Relaxed structures from a DFT study of CH3CH adsorbed on Si-terminated C49-TiSi2(021) (axes a < c < b)

They can include metastable forms and reference structures, such as a clean host or a free molecule. Learned potentials proposed many of the starting structures, and made any amorphous part.

A slab (C2H4Si60Ti30), relaxed in rev-vdW-DF2 with the first 50 atoms held:
96
Lattice="11.7086 0 0 -1.6479 11.592 0 0 0 25" pbc="T T F"
Si 1.822 2.099 6
Si 10.859 4.418 6
Si 8.188 6.736 6
Si 5.517 9.055 6
Si 2.845 11.373 6
Si 8.806 2.053 6.371
Si 6.135 4.371 6.371
Si 3.464 6.689 6.371
Si 0.793 9.008 6.371
Si 9.83 11.326 6.371
Ti 7.108 0.096 7.026
Ti 4.437 2.414 7.026
Ti 1.766 4.732 7.026
Ti -0.906 7.051 7.026
Ti 8.132 9.369 7.026
Ti 11.299 2.226 7.299
Ti 8.627 4.544 7.299
Ti 5.956 6.863 7.299
Ti 3.285 9.181 7.299
Ti 0.614 11.499 7.299
Si 9.6 0.269 7.954
Si 6.929 2.587 7.954
Si 4.258 4.906 7.954
Si 1.586 7.224 7.954
Si -1.085 9.543 7.954
Si 4.876 0.222 8.325
Si 2.205 2.541 8.325
Si -0.466 4.859 8.325
Si 8.571 7.177 8.325
Si 5.9 9.496 8.325
Si 0.732 0.844 9.162
Si 9.77 3.162 9.162
Si 7.098 5.481 9.162
Si 4.427 7.799 9.162
Si 1.756 10.117 9.162
Si 7.717 0.797 9.533
Si 5.045 3.115 9.533
Si 2.374 5.434 9.533
Si -0.297 7.752 9.533
Si 8.74 10.07 9.533
Ti 3.347 1.158 10.188
Ti 0.676 3.477 10.188
Ti 9.713 5.795 10.188
Ti 7.042 8.114 10.188
Ti 4.371 10.432 10.188
Ti 10.209 0.97 10.46
Ti 7.538 3.289 10.46
Ti 4.866 5.607 10.46
Ti 2.195 7.926 10.46
Ti -0.476 10.244 10.46
Si 5.841 1.338 11.136
Si 3.175 3.653 11.135
Si 0.504 5.974 11.133
Si 9.542 8.297 11.148
Si 6.868 10.613 11.135
Si 1.148 1.317 11.512
Si 10.186 3.636 11.504
Si 7.484 5.925 11.485
Si 4.836 8.28 11.505
Si 2.168 10.596 11.513
Si 8.714 1.94 12.32
Si 6.033 4.253 12.334
Si 3.364 6.583 12.32
Si 0.691 8.908 12.334
Si 9.746 11.211 12.337
Si 3.925 1.824 12.819
Si 1.264 4.143 12.798
Si 10.302 6.458 12.8
Si 7.613 8.777 12.804
Si 4.95 11.104 12.803
Ti 11.252 2.18 13.316
Ti 8.591 4.476 13.32
Ti 5.885 6.812 13.314
Ti 3.245 9.129 13.322
Ti 0.567 11.445 13.343
Ti 6.464 2.053 13.613
Ti 3.792 4.37 13.614
Ti 1.122 6.682 13.606
Ti 7.484 11.328 13.609
Ti 10.143 8.989 13.747
Si 8.381 6.934 14.328
Si 4.805 0.124 14.37
Si 2.117 2.456 14.37
Si -0.532 4.738 14.35
Si 5.796 9.417 14.36
Si 8.895 2.15 14.636
Si 3.544 6.79 14.636
Si 0.902 9.106 14.643
Si 9.916 11.456 14.648
Si 6.233 4.484 14.65
C 9.202 8.046 15.553
H 8.465 8.806 15.865
H 10.73 6.754 16.448
C 10.003 7.526 16.739
H -1.142 8.346 17.213
H 9.343 7.09 17.509

A slab (C2H4Si60Ti30), relaxed in rev-vdW-DF2 with the first 50 atoms held:
96
Lattice="11.7086 0 0 -1.6479 11.592 0 0 0 25" pbc="T T F"
Si 1.822 2.099 6
Si 10.859 4.418 6
Si 8.188 6.736 6
Si 5.517 9.055 6
Si 2.845 11.373 6
Si 8.806 2.053 6.371
Si 6.135 4.371 6.371
Si 3.464 6.689 6.371
Si 0.793 9.008 6.371
Si 9.83 11.326 6.371
Ti 7.108 0.096 7.026
Ti 4.437 2.414 7.026
Ti 1.766 4.732 7.026
Ti -0.906 7.051 7.026
Ti 8.132 9.369 7.026
Ti 11.299 2.226 7.299
Ti 8.627 4.544 7.299
Ti 5.956 6.863 7.299
Ti 3.285 9.181 7.299
Ti 0.614 11.499 7.299
Si 9.6 0.269 7.954
Si 6.929 2.587 7.954
Si 4.258 4.906 7.954
Si 1.586 7.224 7.954
Si -1.085 9.543 7.954
Si 4.876 0.222 8.325
Si 2.205 2.541 8.325
Si -0.466 4.859 8.325
Si 8.571 7.177 8.325
Si 5.9 9.496 8.325
Si 0.732 0.844 9.162
Si 9.77 3.162 9.162
Si 7.098 5.481 9.162
Si 4.427 7.799 9.162
Si 1.756 10.117 9.162
Si 7.717 0.797 9.533
Si 5.045 3.115 9.533
Si 2.374 5.434 9.533
Si -0.297 7.752 9.533
Si 8.74 10.07 9.533
Ti 3.347 1.158 10.188
Ti 0.676 3.477 10.188
Ti 9.713 5.795 10.188
Ti 7.042 8.114 10.188
Ti 4.371 10.432 10.188
Ti 10.209 0.97 10.46
Ti 7.538 3.289 10.46
Ti 4.866 5.607 10.46
Ti 2.195 7.926 10.46
Ti -0.476 10.244 10.46
Si 5.844 1.34 11.135
Si 3.176 3.657 11.135
Si 0.499 5.976 11.135
Si 9.541 8.292 11.139
Si 6.867 10.611 11.136
Si 1.145 1.32 11.522
Si 10.181 3.643 11.504
Si 7.515 5.954 11.513
Si 4.836 8.276 11.508
Si 2.171 10.59 11.502
Si 8.728 1.931 12.338
Si 6.047 4.257 12.325
Si 3.361 6.587 12.324
Si 0.68 8.915 12.337
Si 9.739 11.218 12.344
Si 3.94 1.838 12.816
Si 1.264 4.165 12.809
Si 10.286 6.463 12.815
Si 7.602 8.756 12.759
Si 4.962 11.108 12.801
Ti 11.251 2.221 13.329
Ti 8.587 4.477 13.327
Ti 5.897 6.799 13.326
Ti 3.234 9.136 13.321
Ti 0.607 11.45 13.331
Ti 6.482 2.043 13.616
Ti 3.803 4.382 13.612
Ti 1.104 6.711 13.619
Ti 7.509 11.26 13.638
Ti 10.087 9.03 13.666
Si 8.454 7.045 14.328
Si 5.75 9.359 14.305
Si 4.813 0.131 14.358
Si 2.149 2.488 14.375
Si -0.544 4.775 14.357
Si 6.233 4.458 14.641
Si 3.528 6.795 14.64
Si 0.025 0.021 14.688
Si 8.93 2.11 14.659
Si 0.852 9.143 14.652
H 7.956 10.239 15.305
C 9.098 10.193 15.349
C 9.363 9.723 16.784
H 8.855 8.764 16.975
H -1.27 9.566 16.953
H 9.003 10.454 17.528

A slab (C2H4Si60Ti30), relaxed in rev-vdW-DF2 with the first 50 atoms held:
96
Lattice="11.7086 0 0 -1.6479 11.592 0 0 0 25" pbc="T T F"
Si 1.822 2.099 6
Si 10.859 4.418 6
Si 8.188 6.736 6
Si 5.517 9.055 6
Si 2.845 11.373 6
Si 8.806 2.053 6.371
Si 6.135 4.371 6.371
Si 3.464 6.689 6.371
Si 0.793 9.008 6.371
Si 9.83 11.326 6.371
Ti 7.108 0.096 7.026
Ti 4.437 2.414 7.026
Ti 1.766 4.732 7.026
Ti -0.906 7.051 7.026
Ti 8.132 9.369 7.026
Ti 11.299 2.226 7.299
Ti 8.627 4.544 7.299
Ti 5.956 6.863 7.299
Ti 3.285 9.181 7.299
Ti 0.614 11.499 7.299
Si 9.6 0.269 7.954
Si 6.929 2.587 7.954
Si 4.258 4.906 7.954
Si 1.586 7.224 7.954
Si -1.085 9.543 7.954
Si 4.876 0.222 8.325
Si 2.205 2.541 8.325
Si -0.466 4.859 8.325
Si 8.571 7.177 8.325
Si 5.9 9.496 8.325
Si 0.732 0.844 9.162
Si 9.77 3.162 9.162
Si 7.098 5.481 9.162
Si 4.427 7.799 9.162
Si 1.756 10.117 9.162
Si 7.717 0.797 9.533
Si 5.045 3.115 9.533
Si 2.374 5.434 9.533
Si -0.297 7.752 9.533
Si 8.74 10.07 9.533
Ti 3.347 1.158 10.188
Ti 0.676 3.477 10.188
Ti 9.713 5.795 10.188
Ti 7.042 8.114 10.188
Ti 4.371 10.432 10.188
Ti 10.209 0.97 10.46
Ti 7.538 3.289 10.46
Ti 4.866 5.607 10.46
Ti 2.195 7.926 10.46
Ti -0.476 10.244 10.46
Si 5.841 1.339 11.129
Si 3.172 3.655 11.135
Si 0.52 5.971 11.115
Si 6.868 10.617 11.125
Si 9.525 8.283 11.157
Si 1.151 1.322 11.517
Si 10.195 3.642 11.509
Si 7.505 5.957 11.509
Si 4.836 8.289 11.506
Si 2.171 10.602 11.516
Si 8.722 1.961 12.328
Si 6.046 4.271 12.342
Si 3.379 6.585 12.32
Si 0.7 8.905 12.324
Si 9.741 11.22 12.325
Si 3.932 1.828 12.809
Si 1.256 4.141 12.809
Si 10.341 6.421 12.77
Si 7.585 8.791 12.821
Si 4.95 11.104 12.79
Ti 11.253 2.174 13.342
Ti 8.579 4.504 13.326
Ti 5.887 6.823 13.314
Ti 3.237 9.131 13.339
Ti 0.573 11.451 13.347
Ti 6.47 2.038 13.581
Ti 3.793 4.364 13.592
Ti 1.131 6.68 13.604
Ti 10.166 9.011 13.623
Ti 7.478 11.334 13.608
Si 8.582 7.071 14.264
Si 4.807 0.126 14.356
Si 2.125 2.45 14.359
Si -0.523 4.751 14.373
Si 5.773 9.452 14.37
Si 3.563 6.76 14.642
Si 0.877 9.102 14.637
Si 9.914 11.423 14.637
Si 8.875 2.169 14.654
Si 6.224 4.401 14.683
C 7.347 5.937 15.294
H 6.514 6.708 15.397
H 8.669 5.006 16.767
C 7.826 5.71 16.753
H 8.16 6.653 17.211
H 7.018 5.29 17.374

A slab (C2H4Si60Ti30), relaxed in rev-vdW-DF2 with the first 50 atoms held:
96
Lattice="11.7086 0 0 -1.6479 11.592 0 0 0 25" pbc="T T F"
Si 1.822 2.099 6
Si 10.859 4.418 6
Si 8.188 6.736 6
Si 5.517 9.055 6
Si 2.845 11.373 6
Si 8.806 2.053 6.371
Si 6.135 4.371 6.371
Si 3.464 6.689 6.371
Si 0.793 9.008 6.371
Si 9.83 11.326 6.371
Ti 7.108 0.096 7.026
Ti 4.437 2.414 7.026
Ti 1.766 4.732 7.026
Ti -0.906 7.051 7.026
Ti 8.132 9.369 7.026
Ti 11.299 2.226 7.299
Ti 8.627 4.544 7.299
Ti 5.956 6.863 7.299
Ti 3.285 9.181 7.299
Ti 0.614 11.499 7.299
Si 9.6 0.269 7.954
Si 6.929 2.587 7.954
Si 4.258 4.906 7.954
Si 1.586 7.224 7.954
Si -1.085 9.543 7.954
Si 4.876 0.222 8.325
Si 2.205 2.541 8.325
Si -0.466 4.859 8.325
Si 8.571 7.177 8.325
Si 5.9 9.496 8.325
Si 0.732 0.844 9.162
Si 9.77 3.162 9.162
Si 7.098 5.481 9.162
Si 4.427 7.799 9.162
Si 1.756 10.117 9.162
Si 7.717 0.797 9.533
Si 5.045 3.115 9.533
Si 2.374 5.434 9.533
Si -0.297 7.752 9.533
Si 8.74 10.07 9.533
Ti 3.347 1.158 10.188
Ti 0.676 3.477 10.188
Ti 9.713 5.795 10.188
Ti 7.042 8.114 10.188
Ti 4.371 10.432 10.188
Ti 10.209 0.97 10.46
Ti 7.538 3.289 10.46
Ti 4.866 5.607 10.46
Ti 2.195 7.926 10.46
Ti -0.476 10.244 10.46
Si 5.85 1.339 11.125
Si 0.496 5.992 11.115
Si 9.538 8.292 11.135
Si 6.87 10.608 11.129
Si 3.166 3.641 11.157
Si 1.147 1.313 11.509
Si 10.185 3.651 11.509
Si 7.513 5.963 11.517
Si 4.848 8.278 11.517
Si 2.184 10.591 11.506
Si 8.728 1.956 12.328
Si 6.043 4.268 12.325
Si 3.375 6.583 12.324
Si 0.701 8.909 12.32
Si 9.743 11.224 12.342
Si 3.942 1.792 12.821
Si 1.207 4.186 12.771
Si 10.289 6.464 12.809
Si 7.623 8.787 12.809
Si 4.955 11.1 12.79
Ti 11.265 2.173 13.325
Ti 8.582 4.491 13.342
Ti 5.914 6.815 13.347
Ti 3.242 9.126 13.339
Ti 0.584 11.425 13.314
Ti 6.474 2.043 13.608
Ti 3.796 4.378 13.623
Ti 1.111 6.697 13.604
Ti 10.152 9.006 13.592
Ti 7.474 11.329 13.582
Si 2.099 2.536 14.263
Si 4.851 0.091 14.37
Si -0.566 4.788 14.374
Si 8.492 7.086 14.359
Si 5.814 9.414 14.356
Si 6.219 4.467 14.637
Si 3.546 6.786 14.637
Si 0.849 9.116 14.642
Si 8.912 2.136 14.654
Si 9.848 11.419 14.683
C 1.149 1.154 15.294
H 2.03 0.438 15.399
C 0.855 1.599 16.752
H 0.039 2.335 16.762
H 1.741 2.064 17.21
H 0.552 0.742 17.374
